Relaxed structures from a DFT study of interstitial B at the Σ11 (113)[1-10] symmetric tilt grain boundary in fluorite CoSi2

They can include metastable forms and reference structures, such as a clean host or a free molecule. Learned potentials proposed many of the starting structures, and made any amorphous part.

A slab (BCo60Si120, net moment 0.7 μB), relaxed in r2SCAN with the first 26 atoms held:
181
Lattice="9.3966 6.233 0 -5.638 6.233 0 0 0 36.9" pbc="T T F"
Si 1.898 6.158 16.86
Si 3.777 12.391 16.86
Si -1.894 6.297 16.988
Si 5.623 6.297 16.988
Co -0.006 2.196 17.152
Co 1.874 8.429 17.152
Si -3.769 4.502 17.34
Si 3.748 4.502 17.34
Si -0.004 4.662 17.339
Si 1.875 10.895 17.339
Co -3.834 6.801 18.39
Co 3.683 6.801 18.39
Co 0.057 6.857 18.439
Co 7.574 6.857 18.439
Si -1.757 2.994 18.504
Si 1.75 2.966 18.503
Si 0.123 9.226 18.504
Si 3.63 9.199 18.503
Si -3.775 4.689 19.567
Si 3.742 4.689 19.567
Si 0.009 4.753 19.599
Si 1.889 10.986 19.599
Si -1.894 6.41 19.857
Si 5.624 6.41 19.857
Si 0.006 0.122 19.954
Si 1.886 6.355 19.954
Si -0.045 3.308 6.503
Si 1.834 9.541 6.502
Co 0.043 5.592 6.836
Co 7.56 5.592 6.836
Si 0.108 7.9 7.225
Si 7.625 7.9 7.226
Si 1.734 1.738 7.258
Si 3.613 7.971 7.258
Si -1.783 6.137 7.972
Si 5.734 6.137 7.973
Si -5.604 6.227 7.971
Si 1.914 6.227 7.971
Co -1.922 8.365 8.243
Co 5.595 8.365 8.243
Co -0.018 2.237 8.615
Co 1.861 8.469 8.614
Si -3.781 4.382 8.699
Si 3.737 4.382 8.698
Si 0.026 4.478 8.771
Si 1.905 10.71 8.771
Si -1.976 2.722 9.588
Si 1.931 2.734 9.623
Si -0.096 8.956 9.588
Si 3.81 8.967 9.623
Co -1.923 5.003 9.905
Co 1.917 5.003 9.946
Co 5.594 5.003 9.906
Co 3.797 11.236 9.946
Si -1.896 7.275 10.334
Si 5.621 7.275 10.334
Si -0.006 0.995 10.457
Si 1.873 7.229 10.456
Si -0.017 5.571 11.12
Si 7.501 5.571 11.121
Si -3.75 5.572 11.176
Si 3.768 5.572 11.176
Co 1.9 1.593 11.616
Co -0.039 7.818 11.598
Co 3.779 7.826 11.616
Co 7.478 7.818 11.599
Si -1.896 3.873 11.955
Si 1.89 3.88 11.966
Si 5.622 3.873 11.955
Si 3.769 10.113 11.966
Si -0.014 2.16 12.794
Si -1.883 8.397 12.834
Si 1.866 8.393 12.794
Si 5.635 8.397 12.834
Co -0.008 4.466 13.11
Co 1.872 10.699 13.11
Co -3.758 4.452 13.177
Co 3.759 4.452 13.177
Si -3.767 6.714 13.621
Si 0 6.715 13.613
Si 3.75 6.714 13.621
Si 7.517 6.715 13.613
Si -1.875 5.024 14.346
Si 1.865 5.026 14.338
Si 5.642 5.024 14.346
Si 3.744 11.259 14.338
Co -0.007 1.048 14.874
Co -1.88 7.261 14.884
Co 1.872 7.281 14.874
Co 5.637 7.261 14.885
Si 3.762 3.315 15.136
Si -0.011 3.357 15.059
Si 5.642 9.548 15.135
Si 1.868 9.59 15.059
Si 1.945 1.595 16.056
Si 3.825 7.829 16.056
Si -0.081 7.85 16.075
Si 7.436 7.85 16.075
Co -1.856 3.929 16.399
Co 1.845 3.88 16.38
Co 5.661 3.929 16.4
Co 3.724 10.113 16.381
Co 1.869 4.014 20.515
Co -1.878 4.077 20.498
Co 5.64 4.082 20.502
Co 3.751 10.25 20.521
Si 1.875 1.735 20.755
Si -0.006 8.003 20.755
Si 3.76 7.973 20.756
Si 7.507 7.998 20.758
Si -0.013 3.441 21.734
Si 3.763 3.464 21.746
Si 1.867 9.693 21.75
Si 5.645 9.695 21.758
Co -1.886 7.415 21.927
Co 1.879 7.417 21.947
Co 5.633 7.414 21.933
Co -0.006 1.172 21.95
Si -1.892 5.169 22.516
Si 1.875 5.169 22.5
Si 5.624 5.171 22.531
Si 3.767 11.388 22.522
Si -3.758 6.84 23.198
Si -0.008 6.869 23.206
Si 3.757 6.852 23.209
Si 7.511 6.861 23.227
Co -0.007 4.601 23.676
Co 3.734 4.6 23.737
Co 1.882 10.839 23.714
Co -3.749 4.588 23.753
Si -0.007 2.301 24.009
Si -1.9 8.53 24.015
Si 1.876 8.542 24.009
Si 5.623 8.512 24.038
Si -1.849 4.022 24.919
Si 1.845 3.997 24.887
Si 5.636 4.053 24.892
Si 3.75 10.235 24.895
Co 1.855 1.682 25.217
Co 3.713 7.928 25.242
Co 0.003 8.013 25.207
Co 7.532 7.969 25.242
Si 0.015 5.782 25.595
Si -3.706 5.689 25.746
Si 3.671 5.7 25.729
Si 7.544 5.711 25.708
Si -1.871 7.419 26.402
Si 5.631 7.404 26.419
Si -0.009 1.136 26.482
Si 1.824 7.41 26.507
Co 5.652 5.181 26.907
Co 1.697 5.128 26.955
Co -1.659 5.163 26.994
Co 3.757 11.336 26.956
Si 1.796 2.822 27.17
Si -1.848 2.853 27.248
Si 3.69 9.042 27.2
Si -0.008 9.127 27.22
Si -3.64 4.564 27.991
Si 3.767 4.641 28.005
Si 1.829 10.786 28.144
Co 5.586 8.566 28.349
Co -1.949 8.651 28.322
Co -0.007 2.195 28.537
Co 1.826 8.545 28.569
Si -0.368 4.399 28.873
Si 1.809 6.286 28.937
Si -1.822 6.507 28.867
Si -5.584 6.255 28.954
Si 5.623 6.293 28.951
Co 1.838 3.973 29.203
Co 3.86 10.195 29.292
Si 3.766 7.891 29.59
Si 7.416 7.938 29.558
Si -0.122 8.172 29.608
Si 1.899 1.701 29.673
Co -3.625 5.675 29.982
Co 3.691 5.681 29.962
B -1.907 4.86 30.069
Si 3.841 3.501 30.438
Si 5.956 9.687 30.439

A slab (BCo60Si120, net moment 1.2 μB), relaxed in r2SCAN with the first 26 atoms held:
181
Lattice="9.3966 6.233 0 -5.638 6.233 0 0 0 36.9" pbc="T T F"
Si 1.898 6.158 16.86
Si 3.777 12.391 16.86
Si -1.894 6.297 16.988
Si 5.623 6.297 16.988
Co -0.006 2.196 17.152
Co 1.874 8.429 17.152
Si -3.769 4.502 17.34
Si 3.748 4.502 17.34
Si -0.004 4.662 17.339
Si 1.875 10.895 17.339
Co -3.834 6.801 18.39
Co 3.683 6.801 18.39
Co 0.057 6.857 18.439
Co 7.574 6.857 18.439
Si -1.757 2.994 18.504
Si 1.75 2.966 18.503
Si 0.123 9.226 18.504
Si 3.63 9.199 18.503
Si -3.775 4.689 19.567
Si 3.742 4.689 19.567
Si 0.009 4.753 19.599
Si 1.889 10.986 19.599
Si -1.894 6.41 19.857
Si 5.624 6.41 19.857
Si 0.006 0.122 19.954
Si 1.886 6.355 19.954
Si 1.671 9.79 6.458
Si -0.002 3.48 6.559
B 1.725 7.315 6.618
Co 0.306 5.829 6.79
Si 3.524 8.261 6.81
Co 7.415 5.807 6.937
Si -0.085 8.194 7.033
Si 7.618 8.116 7.207
Si 1.61 1.833 7.322
Si -1.664 6.202 7.901
Si -0.05 0.197 7.998
Si 5.54 6.092 8.04
Si 2.116 6.086 8.137
Co 5.434 8.353 8.086
Co -1.966 8.39 8.277
Co 1.84 8.421 8.46
Si -3.794 4.381 8.641
Si 3.765 4.404 8.749
Si 0.148 4.693 8.715
Co -0.159 2.5 8.784
Si 1.864 10.715 8.787
Si -2.218 2.675 9.537
Si -0.048 8.942 9.604
Si 3.721 8.973 9.573
Si 1.941 2.761 9.656
Co -1.854 4.928 9.811
Co 3.824 11.26 9.855
Co 5.601 4.985 9.989
Co 1.916 5.022 10.079
Si -1.89 7.25 10.317
Si 5.55 7.26 10.312
Si 1.86 7.309 10.431
Si 0.01 0.983 10.455
Si -3.713 5.547 11.113
Si 7.527 5.565 11.109
Si -0.028 5.579 11.162
Si 3.773 5.57 11.24
Co 7.468 7.838 11.541
Co 1.903 1.561 11.609
Co -0.052 7.809 11.61
Co 3.766 7.853 11.599
Si -1.89 3.885 11.941
Si 3.768 10.136 11.915
Si 1.904 3.845 12.027
Si 5.624 3.851 11.991
Si -0.023 2.147 12.79
Si -1.884 8.393 12.842
Si 1.86 8.4 12.792
Si 5.629 8.402 12.821
Co -0.013 4.444 13.121
Co -3.757 4.461 13.143
Co 1.888 10.709 13.11
Co 3.768 4.447 13.22
Si -3.766 6.711 13.623
Si -0.002 6.706 13.619
Si 3.748 6.725 13.611
Si 7.515 6.725 13.588
Si -1.881 5.017 14.344
Si 3.753 11.258 14.332
Si 1.861 5.027 14.352
Si 5.658 5.032 14.356
Co -0.013 1.045 14.866
Co -1.882 7.252 14.888
Co 1.871 7.282 14.873
Co 5.642 7.27 14.874
Si -0.014 3.349 15.068
Si 1.875 9.594 15.057
Si 5.641 9.559 15.118
Si 3.763 3.301 15.156
Si 3.826 7.829 16.05
Si 1.941 1.593 16.055
Si -0.081 7.847 16.078
Si 7.436 7.85 16.072
Co -1.858 3.929 16.399
Co 1.844 3.879 16.386
Co 5.663 3.928 16.402
Co 3.727 10.112 16.379
Co 1.869 4.016 20.517
Co -1.877 4.078 20.499
Co 5.641 4.079 20.499
Co 3.749 10.249 20.518
Si 1.878 1.738 20.759
Si -0.006 8 20.758
Si 3.758 7.971 20.758
Si 7.511 7.999 20.757
Si -0.013 3.453 21.745
Si 3.764 3.459 21.744
Si 1.866 9.687 21.745
Si 5.643 9.692 21.745
Co -0.004 1.18 21.95
Co -1.881 7.415 21.93
Co 1.876 7.413 21.949
Co 5.636 7.415 21.93
Si -1.888 5.171 22.52
Si 1.877 5.164 22.509
Si 5.63 5.171 22.521
Si 3.756 11.397 22.509
Si -3.758 6.849 23.203
Si 3.76 6.849 23.203
Si -0.006 6.862 23.22
Si 7.511 6.861 23.221
Co -3.765 4.594 23.724
Co -0.001 4.602 23.704
Co 3.752 4.593 23.724
Co 1.878 10.835 23.704
Si -0.01 2.302 24.013
Si -1.891 8.521 24.029
Si 1.87 8.535 24.013
Si 5.626 8.521 24.03
Si -1.874 4.027 24.889
Si 1.869 4.009 24.887
Si 5.643 4.028 24.89
Si 3.748 10.243 24.887
Co 1.843 1.705 25.224
Co 3.723 7.938 25.224
Co 0.012 7.976 25.238
Co 7.529 7.976 25.238
Si -3.77 5.705 25.711
Si 0.033 5.729 25.675
Si 3.747 5.705 25.711
Si 7.55 5.729 25.675
Si -1.886 7.408 26.417
Si 5.631 7.408 26.418
Si -0.024 1.167 26.505
Si 1.855 7.4 26.505
Co 1.841 5.126 26.946
Co -1.815 5.177 26.904
Co 5.702 5.177 26.904
Co 3.721 11.359 26.947
Si 1.808 2.824 27.175
Si -1.876 2.875 27.232
Si 0.004 9.109 27.232
Si 3.688 9.057 27.176
Si -3.681 4.613 28.012
Si 3.836 4.613 28.012
Si -0.068 4.551 28.167
Si 1.812 10.784 28.167
Co -1.944 8.599 28.337
Co 5.573 8.6 28.337
Co -0.043 2.299 28.575
Co 1.837 8.532 28.575
Si 0.01 0.061 28.933
Si -1.862 6.331 28.938
Si 1.889 6.294 28.933
Si 5.655 6.331 28.938
Co 1.912 3.968 29.229
Co 3.792 10.201 29.23
Si 1.911 1.695 29.65
Si -0.124 8.047 29.569
Si 7.393 8.047 29.569
Si 3.79 7.928 29.65
Co -3.761 5.688 29.964
Co 3.755 5.688 29.964
Si 3.922 3.505 30.415
Si 5.802 9.739 30.415

A slab (BCo60Si120, net moment 1.1 μB), relaxed in r2SCAN with the first 26 atoms held:
181
Lattice="9.3966 6.233 0 -5.638 6.233 0 0 0 36.9" pbc="T T F"
Si 1.898 6.158 16.86
Si 3.777 12.391 16.86
Si -1.894 6.297 16.988
Si 5.623 6.297 16.988
Co -0.006 2.196 17.152
Co 1.874 8.429 17.152
Si -3.769 4.502 17.34
Si 3.748 4.502 17.34
Si -0.004 4.662 17.339
Si 1.875 10.895 17.339
Co -3.834 6.801 18.39
Co 3.683 6.801 18.39
Co 0.057 6.857 18.439
Co 7.574 6.857 18.439
Si -1.757 2.994 18.504
Si 1.75 2.966 18.503
Si 0.123 9.226 18.504
Si 3.63 9.199 18.503
Si -3.775 4.689 19.567
Si 3.742 4.689 19.567
Si 0.009 4.753 19.599
Si 1.889 10.986 19.599
Si -1.894 6.41 19.857
Si 5.624 6.41 19.857
Si 0.006 0.122 19.954
Si 1.886 6.355 19.954
Si -0.045 3.308 6.502
Si 1.834 9.541 6.502
Co 0.043 5.592 6.836
Co 7.561 5.592 6.836
Si 0.108 7.9 7.225
Si 7.625 7.9 7.226
Si 1.734 1.738 7.258
Si 3.613 7.971 7.258
Si -1.783 6.137 7.972
Si 5.735 6.137 7.972
Si -5.604 6.228 7.971
Si 1.913 6.227 7.971
Co -1.922 8.365 8.243
Co 5.595 8.365 8.243
Co -0.018 2.237 8.614
Co 1.861 8.47 8.614
Si -3.781 4.382 8.698
Si 3.736 4.382 8.699
Si 0.026 4.478 8.771
Si 1.906 10.71 8.771
Si -1.976 2.722 9.588
Si 1.93 2.734 9.623
Si -0.096 8.955 9.588
Si 3.81 8.967 9.623
Co -1.923 5.003 9.905
Co 1.917 5.003 9.946
Co 5.594 5.003 9.905
Co 3.797 11.236 9.946
Si -1.896 7.275 10.334
Si 5.621 7.275 10.334
Si -0.006 0.996 10.457
Si 1.873 7.229 10.456
Si -0.017 5.571 11.12
Si 7.501 5.571 11.12
Si -3.75 5.572 11.176
Si 3.768 5.572 11.176
Co 1.9 1.593 11.616
Co -0.039 7.818 11.599
Co 3.779 7.826 11.616
Co 7.478 7.818 11.598
Si -1.896 3.873 11.955
Si 1.89 3.88 11.966
Si 5.622 3.873 11.955
Si 3.769 10.113 11.966
Si -0.014 2.16 12.794
Si -1.883 8.397 12.834
Si 1.866 8.393 12.794
Si 5.634 8.397 12.834
Co -0.008 4.466 13.11
Co 1.871 10.7 13.11
Co -3.758 4.452 13.177
Co 3.759 4.452 13.177
Si -3.767 6.714 13.621
Si 0 6.715 13.613
Si 3.75 6.714 13.621
Si 7.517 6.715 13.613
Si -1.875 5.024 14.346
Si 1.865 5.026 14.338
Si 5.642 5.024 14.346
Si 3.744 11.259 14.338
Co -0.007 1.048 14.874
Co -1.88 7.261 14.885
Co 1.873 7.281 14.875
Co 5.637 7.261 14.884
Si 3.762 3.315 15.136
Si -0.011 3.357 15.059
Si 5.642 9.548 15.135
Si 1.868 9.59 15.059
Si 1.946 1.595 16.057
Si 3.825 7.829 16.057
Si -0.081 7.85 16.075
Si 7.436 7.85 16.075
Co -1.856 3.929 16.399
Co 1.845 3.88 16.38
Co 5.661 3.929 16.399
Co 3.724 10.113 16.38
Co 1.87 4.016 20.517
Co -1.878 4.077 20.494
Co 5.643 4.08 20.501
Co 3.747 10.248 20.516
Si 1.876 1.737 20.76
Si -0.004 8.001 20.76
Si 3.758 7.971 20.764
Si 7.507 7.998 20.757
Si -0.014 3.444 21.733
Si 3.767 3.463 21.746
Si 5.64 9.685 21.738
Si 1.868 9.693 21.759
Co -0.011 1.175 21.946
Co -1.881 7.416 21.931
Co 5.635 7.411 21.936
Co 1.878 7.416 21.956
Si -1.892 5.172 22.51
Si 1.888 5.167 22.509
Si 5.64 5.17 22.527
Si 3.748 11.391 22.51
Si -3.761 6.842 23.193
Si -0.005 6.865 23.226
Si 3.761 6.857 23.221
Si 7.509 6.857 23.225
Co -3.774 4.583 23.711
Co -0.001 4.596 23.68
Co 3.769 4.6 23.726
Co 1.882 10.837 23.729
Si -0.023 2.296 24.007
Si -1.89 8.528 24.026
Si 1.877 8.536 24.027
Si 5.62 8.514 24.039
Si -1.88 3.985 24.833
Si 1.872 4.007 24.863
Si 5.648 4.039 24.925
Si 3.754 10.247 24.913
Co 1.831 1.708 25.199
Co 0.012 7.992 25.249
Co 3.728 7.95 25.258
Co 7.518 7.951 25.251
Si 0.049 5.732 25.637
Si -3.782 5.709 25.683
Si 3.77 5.709 25.72
Si 7.561 5.709 25.719
Si -1.901 7.423 26.386
Si -0.016 1.171 26.51
Si 1.846 7.412 26.522
Si 5.629 7.412 26.464
Co -1.824 5.149 26.787
Co 1.86 5.133 26.896
Co 5.715 5.172 26.974
Co 3.76 11.359 26.992
Si 1.835 2.822 27.153
Si -1.879 2.875 27.231
Si 3.662 9.062 27.222
Si -0.024 9.096 27.262
Si 3.817 4.567 27.993
Si -3.637 4.661 28.044
Si -0.045 4.571 28.092
Si 1.849 10.773 28.189
Co -1.964 8.536 28.366
Co 5.562 8.645 28.388
Co -0.046 2.319 28.566
Co 1.8 8.525 28.646
Si -1.724 6.24 28.728
Si -5.464 6.335 28.944
Si 1.912 6.286 28.893
Si 5.669 6.365 28.971
Co 1.887 4.012 29.15
Co 3.83 10.259 29.335
Si 3.775 7.887 29.61
Si 7.411 8.07 29.578
Si -0.135 8.119 29.735
Si 1.754 1.9 29.889
Co 3.768 5.635 29.958
Co -3.487 5.88 30.011
B -2.014 7.444 30.318
Si 5.948 9.898 30.387
Si 3.694 3.375 30.526

A slab (BCo60Si120, net moment 1.2 μB), relaxed in r2SCAN with the first 26 atoms held:
181
Lattice="9.3966 6.233 0 -5.638 6.233 0 0 0 36.9" pbc="T T F"
Si 1.898 6.158 16.86
Si 3.777 12.391 16.86
Si -1.894 6.297 16.988
Si 5.623 6.297 16.988
Co -0.006 2.196 17.152
Co 1.874 8.429 17.152
Si -3.769 4.502 17.34
Si 3.748 4.502 17.34
Si -0.004 4.662 17.339
Si 1.875 10.895 17.339
Co -3.834 6.801 18.39
Co 3.683 6.801 18.39
Co 0.057 6.857 18.439
Co 7.574 6.857 18.439
Si -1.757 2.994 18.504
Si 1.75 2.966 18.503
Si 0.123 9.226 18.504
Si 3.63 9.199 18.503
Si -3.775 4.689 19.567
Si 3.742 4.689 19.567
Si 0.009 4.753 19.599
Si 1.889 10.986 19.599
Si -1.894 6.41 19.857
Si 5.624 6.41 19.857
Si 0.006 0.122 19.954
Si 1.886 6.355 19.954
Si 0.004 3.205 6.5
Si 0.888 9.912 6.506
Co -0.023 5.471 6.827
Co 7.524 5.66 6.847
Si -0.024 7.695 7.078
B 4.674 3.31 7.163
Si 1.691 1.612 7.276
Si 7.627 7.921 7.257
Si 3.748 7.734 7.382
Si -1.876 6.091 7.949
Si 1.86 6.107 7.908
Si 5.718 6.136 8.035
Si 9.389 6.233 8.019
Co -1.949 8.367 8.249
Co 1.83 8.445 8.238
Co 5.619 8.374 8.305
Co -0.009 2.222 8.672
Si -3.763 4.373 8.748
Si 3.792 4.485 8.659
Si 0.006 4.443 8.792
Si 1.904 10.68 8.773
Si -1.958 2.725 9.636
Si 1.942 2.733 9.639
Si -0.026 8.952 9.576
Si 3.727 8.961 9.573
Co -1.916 5.008 9.944
Co 1.942 5.015 9.91
Co 3.779 11.21 9.942
Co 5.628 4.991 9.966
Si 1.87 7.289 10.31
Si -1.892 7.272 10.352
Si 5.626 7.277 10.379
Si -0.004 0.974 10.494
Si 0.015 5.567 11.114
Si 7.508 5.568 11.147
Si -3.764 5.564 11.182
Si 3.767 5.577 11.185
Co 1.898 1.587 11.631
Co -0.006 7.818 11.557
Co 3.734 7.834 11.576
Co 7.483 7.815 11.629
Si -1.891 3.87 11.977
Si 1.897 3.882 11.957
Si 5.63 3.867 11.978
Si 3.76 10.106 11.968
Si -0.009 2.162 12.808
Si -1.865 8.392 12.815
Si 1.863 8.392 12.786
Si 5.609 8.389 12.821
Co 0.004 4.469 13.112
Co 1.878 10.698 13.133
Co -3.763 4.444 13.179
Co 3.759 4.449 13.181
Si -3.762 6.708 13.628
Si 0.007 6.721 13.59
Si 3.743 6.721 13.597
Si 7.515 6.712 13.633
Si -1.87 5.024 14.341
Si 1.869 5.029 14.337
Si 5.641 5.026 14.349
Si 3.749 11.258 14.348
Co -0.003 1.046 14.88
Co -1.872 7.262 14.877
Co 1.871 7.279 14.872
Co 5.628 7.262 14.882
Si 3.765 3.311 15.137
Si -0.009 3.357 15.06
Si 5.637 9.544 15.137
Si 1.871 9.584 15.065
Si 1.951 1.594 16.058
Si -0.08 7.847 16.077
Si 3.821 7.828 16.056
Si 7.432 7.851 16.074
Co -1.856 3.93 16.396
Co 1.846 3.879 16.379
Co 5.66 3.929 16.401
Co 3.725 10.112 16.387
Co 1.868 4.016 20.518
Co -1.876 4.078 20.499
Co 5.641 4.078 20.499
Co 3.749 10.249 20.518
Si 1.879 1.738 20.76
Si -0.006 8 20.758
Si 3.758 7.971 20.759
Si 7.512 8 20.758
Si -0.013 3.453 21.746
Si 3.764 3.459 21.744
Si 1.867 9.686 21.745
Si 5.643 9.692 21.745
Co -0.003 1.18 21.95
Co -1.881 7.415 21.931
Co 1.876 7.413 21.95
Co 5.636 7.415 21.93
Si -1.887 5.171 22.521
Si 1.877 5.164 22.509
Si 5.63 5.171 22.521
Si 3.757 11.397 22.509
Si -3.757 6.849 23.203
Si 3.76 6.849 23.203
Si -0.006 6.861 23.221
Si 7.511 6.861 23.221
Co -3.765 4.593 23.724
Co -0.001 4.602 23.704
Co 3.753 4.593 23.724
Co 1.878 10.835 23.704
Si -0.01 2.302 24.013
Si -1.891 8.521 24.03
Si 1.87 8.535 24.013
Si 5.626 8.521 24.03
Si -1.874 4.027 24.89
Si 1.869 4.009 24.887
Si 5.643 4.027 24.89
Si 3.748 10.242 24.887
Co 1.844 1.705 25.224
Co 3.723 7.938 25.224
Co 0.012 7.976 25.238
Co 7.529 7.976 25.238
Si -3.77 5.705 25.711
Si 0.033 5.729 25.675
Si 3.747 5.705 25.711
Si 7.55 5.728 25.675
Si -1.886 7.408 26.418
Si 5.632 7.408 26.418
Si -0.024 1.167 26.505
Si 1.856 7.4 26.505
Co 1.842 5.126 26.946
Co -1.815 5.177 26.904
Co 5.702 5.177 26.904
Co 3.721 11.359 26.946
Si 1.808 2.824 27.176
Si -1.876 2.875 27.232
Si 0.004 9.108 27.232
Si 3.688 9.057 27.175
Si -3.681 4.613 28.012
Si 3.837 4.613 28.012
Si -0.067 4.551 28.167
Si 1.812 10.784 28.167
Co -1.944 8.599 28.337
Co 5.573 8.599 28.337
Co -0.043 2.299 28.575
Co 1.837 8.532 28.575
Si 0.011 0.061 28.933
Si -1.861 6.331 28.938
Si 1.89 6.294 28.933
Si 5.656 6.331 28.938
Co 1.913 3.967 29.229
Co 3.792 10.201 29.229
Si 1.911 1.695 29.65
Si -0.124 8.047 29.569
Si 7.393 8.046 29.569
Si 3.791 7.928 29.65
Co -3.761 5.687 29.964
Co 3.756 5.687 29.964
Si 3.923 3.505 30.415
Si 5.802 9.738 30.415

A slab (BCo60Si120, net moment 1.2 μB), relaxed in r2SCAN with the first 26 atoms held:
181
Lattice="9.3966 6.233 0 -5.638 6.233 0 0 0 36.9" pbc="T T F"
Si 1.898 6.158 16.86
Si 3.777 12.391 16.86
Si -1.894 6.297 16.988
Si 5.623 6.297 16.988
Co -0.006 2.196 17.152
Co 1.874 8.429 17.152
Si -3.769 4.502 17.34
Si 3.748 4.502 17.34
Si -0.004 4.662 17.339
Si 1.875 10.895 17.339
Co -3.834 6.801 18.39
Co 3.683 6.801 18.39
Co 0.057 6.857 18.439
Co 7.574 6.857 18.439
Si -1.757 2.994 18.504
Si 1.75 2.966 18.503
Si 0.123 9.226 18.504
Si 3.63 9.199 18.503
Si -3.775 4.689 19.567
Si 3.742 4.689 19.567
Si 0.009 4.753 19.599
Si 1.889 10.986 19.599
Si -1.894 6.41 19.857
Si 5.624 6.41 19.857
Si 0.006 0.122 19.954
Si 1.886 6.355 19.954
Si 0.008 3.167 6.518
Si 1.851 9.364 6.545
Co 0.111 5.473 6.821
Co 7.65 5.399 6.93
Si 2.689 5.82 7.068
Si 3.749 7.972 7.1
Si 0.047 7.798 7.186
Si 7.69 7.781 7.244
Si 1.765 1.615 7.284
Si -1.828 6.073 7.883
Si 5.881 6.102 8.02
Si -5.554 6.177 8.022
B 1.071 6.229 8.249
Co -1.888 8.322 8.275
Co 5.646 8.315 8.257
Si 3.826 4.352 8.626
Co 1.915 8.001 8.559
Co 0.032 2.189 8.679
Si -3.752 4.329 8.72
Si -0.012 4.41 8.8
Si 1.935 10.432 8.816
Si -1.954 2.688 9.597
Si 1.989 2.847 9.554
Si -0.007 8.869 9.566
Si 3.811 8.862 9.594
Co 1.929 5.224 9.758
Co 5.656 4.915 9.896
Co -1.916 4.998 9.911
Co 3.8 11.125 9.951
Si -1.895 7.268 10.332
Si 5.648 7.223 10.354
Si -0.028 0.887 10.467
Si 1.87 7.294 10.628
Si 3.799 5.546 11.128
Si 7.518 5.52 11.123
Si -0.02 5.584 11.114
Si -3.751 5.576 11.169
Co 1.87 1.662 11.54
Co -0.058 7.828 11.638
Co 7.498 7.789 11.606
Co 3.807 7.798 11.651
Si -1.897 3.86 11.949
Si 1.899 3.951 11.878
Si 5.63 3.865 11.974
Si 3.78 10.076 11.986
Si -0.014 2.162 12.797
Si -1.914 8.401 12.824
Si 1.877 8.404 12.835
Si 5.661 8.397 12.842
Co 0.009 4.469 13.079
Co 1.882 10.694 13.13
Co -3.749 4.465 13.175
Co 3.747 4.458 13.151
Si -3.769 6.736 13.577
Si -0.01 6.715 13.631
Si 3.761 6.705 13.644
Si 7.525 6.708 13.629
Si -1.863 5.025 14.338
Si 1.864 5.025 14.332
Si 5.638 5.021 14.343
Si 3.758 11.262 14.346
Co 0.004 1.051 14.872
Co -1.893 7.263 14.877
Co 1.872 7.276 14.88
Co 5.643 7.262 14.893
Si -0.006 3.363 15.048
Si 3.756 3.32 15.123
Si 1.87 9.592 15.077
Si 5.643 9.552 15.135
Si 1.944 1.594 16.06
Si 3.829 7.829 16.062
Si -0.088 7.85 16.074
Si 7.442 7.852 16.076
Co -1.853 3.932 16.394
Co 1.844 3.88 16.379
Co 5.657 3.928 16.397
Co 3.726 10.112 16.386
Co 1.868 4.016 20.518
Co -1.876 4.078 20.499
Co 5.64 4.079 20.498
Co 3.749 10.249 20.517
Si 1.878 1.737 20.758
Si -0.006 8 20.758
Si 3.758 7.971 20.759
Si 7.511 8 20.758
Si -0.013 3.453 21.746
Si 3.764 3.459 21.744
Si 1.866 9.687 21.745
Si 5.643 9.692 21.745
Co -0.004 1.18 21.95
Co -1.882 7.415 21.93
Co 1.876 7.414 21.95
Co 5.636 7.415 21.93
Si -1.888 5.171 22.52
Si 1.877 5.164 22.509
Si 5.629 5.171 22.52
Si 3.756 11.397 22.509
Si -3.758 6.849 23.203
Si 3.76 6.849 23.203
Si -0.007 6.862 23.22
Si 7.51 6.861 23.221
Co -3.765 4.593 23.724
Co -0.001 4.602 23.704
Co 3.752 4.593 23.724
Co 1.878 10.835 23.704
Si -0.01 2.302 24.013
Si -1.891 8.521 24.03
Si 1.869 8.535 24.013
Si 5.626 8.521 24.029
Si -1.874 4.028 24.89
Si 1.868 4.009 24.886
Si 5.643 4.028 24.89
Si 3.748 10.243 24.887
Co 1.843 1.704 25.224
Co 3.723 7.938 25.224
Co 0.012 7.976 25.238
Co 7.529 7.976 25.238
Si -3.77 5.705 25.711
Si 0.033 5.729 25.675
Si 3.747 5.705 25.711
Si 7.55 5.729 25.675
Si -1.886 7.408 26.418
Si 5.631 7.408 26.418
Si -0.024 1.167 26.505
Si 1.855 7.4 26.505
Co 1.842 5.126 26.946
Co -1.815 5.177 26.904
Co 5.702 5.177 26.904
Co 3.721 11.359 26.947
Si 1.808 2.824 27.175
Si -1.876 2.875 27.232
Si 0.003 9.108 27.232
Si 3.687 9.057 27.175
Si -3.681 4.613 28.012
Si 3.836 4.613 28.012
Si -0.068 4.551 28.167
Si 1.811 10.784 28.167
Co -1.944 8.6 28.337
Co 5.573 8.599 28.337
Co -0.043 2.299 28.575
Co 1.836 8.532 28.575
Si 0.01 0.061 28.933
Si -1.862 6.331 28.938
Si 1.89 6.294 28.933
Si 5.655 6.331 28.938
Co 1.912 3.968 29.229
Co 3.792 10.201 29.23
Si 1.911 1.695 29.65
Si 3.79 7.928 29.65
Si -0.124 8.047 29.569
Si 7.393 8.047 29.569
Co -3.762 5.688 29.964
Co 3.756 5.688 29.964
Si 3.922 3.505 30.415
Si 5.802 9.738 30.415
